Relaxed crystal structures

BaMgGe (P4/nmm), relaxed in r2SCAN+rVV10:
{"group": "P4/nmm", "origin": 2, "cell": {"a": 4.655, "c": 7.837}, "sites": [["Mg", "2a", 0.75, 0.25, 0], ["Ba", "2c", 0.25, 0.25, 0.6599], ["Ge", "2c", 0.25, 0.25, 0.2059]]}

BaGe2I4 (P-3m1), relaxed in r2SCAN+rVV10:
{"group": "P-3m1", "cell": {"a": 4.453, "c": 16.639}, "sites": [["Ba", "1a", 0, 0, 0], ["I", "2d", "1/3", "2/3", 0.1307], ["I", "2d", "2/3", "1/3", 0.3285], ["Ge", "2d", "2/3", "1/3", 0.4815]]}

BaBi4GeI4 (P2/m), relaxed in r2SCAN+rVV10:
{"group": "P2/m", "cell": {"a": 7.805, "b": 4.414, "c": 11.913, "beta": 90.47}, "sites": [["Ba", "1a", 0, 0, 0], ["Ge", "1e", 0.5, 0.5, 0], ["I", "2m", 0.3631, 0, 0.1521], ["I", "2n", 0.7976, 0.5, 0.165], ["Bi", "2m", 0.6698, 0, 0.4363], ["Bi", "2n", 0.16, 0.5, 0.4254]]}

Ba3GeTeF5 (P-3m1), relaxed in r2SCAN+rVV10:
{"group": "P-3m1", "cell": {"a": 4.39, "c": 27.863}, "sites": [["Ba", "2d", "1/3", "2/3", 0.0634], ["Ba", "2c", 0, 0, 0.1902], ["Ba", "2d", "2/3", "1/3", 0.318], ["F", "2d", "2/3", "1/3", 0.0321], ["F", "2c", 0, 0, 0.0947], ["F", "2d", "1/3", "2/3", 0.1589], ["F", "2d", "2/3", "1/3", 0.2216], ["F", "2c", 0, 0, 0.2858], ["Te", "2d", "1/3", "2/3", 0.3967], ["Ge", "2d", "1/3", "2/3", 0.4888]]}

BaPbGeI4 (P2/m), relaxed in r2SCAN+rVV10:
{"group": "P2/m", "cell": {"a": 8.322, "b": 4.778, "c": 16.393, "beta": 89.84}, "sites": [["Ba", "1a", 0, 0, 0], ["Ba", "1e", 0.5, 0.5, 0], ["I", "2m", 0.3323, 0, 0.1204], ["I", "2n", 0.8313, 0.5, 0.1219], ["I", "2m", 0.641, 0, 0.324], ["I", "2n", 0.1739, 0.5, 0.312], ["Ge", "2m", 0.6454, 0, 0.4791], ["Pb", "2n", 0.1837, 0.5, 0.4834]]}
